Relaxed crystal structures

PbLa2Br2 (R-3m), relaxed in r2SCAN+rVV10:
{"group": "R-3m", "cell": {"a": 4.574, "c": 29.784}, "sites": [["Pb", "3a", 0, 0, 0], ["La", "6c", 0, 0, 0.3952], ["Br", "6c", 0, 0, 0.2158]]}

PbLa2Br2 (R-3m), no spin, relaxed in r2SCAN+rVV10:
{"group": "R-3m", "cell": {"a": 4.562, "c": 32.66}, "sites": [["Pb", "3a", 0, 0, 0], ["La", "6c", 0, 0, 0.2767], ["Br", "6c", 0, 0, 0.441]]}

La3PbBiBr2 (P3m1), no spin, relaxed in r2SCAN+rVV10:
{"group": "P3m1", "cell": {"a": 4.612, "c": 14.686}, "sites": [["La", "1a", 0, 0, 0], ["Pb", "1c", "2/3", "1/3", 0.8759], ["La", "1b", "1/3", "2/3", 0.7514], ["Br", "1a", 0, 0, 0.6387], ["Bi", "1b", "1/3", "2/3", 0.1421], ["La", "1c", "2/3", "1/3", 0.265], ["Br", "1a", 0, 0, 0.3769]]}

La3Pb2Br2 (P-3m1), no spin, relaxed in r2SCAN+rVV10:
{"group": "P-3m1", "cell": {"a": 4.502, "c": 15.141}, "sites": [["La", "1a", 0, 0, 0], ["Pb", "2d", "1/3", "2/3", 0.1325], ["La", "2d", "1/3", "2/3", 0.7392], ["Br", "2c", 0, 0, 0.3732]]}
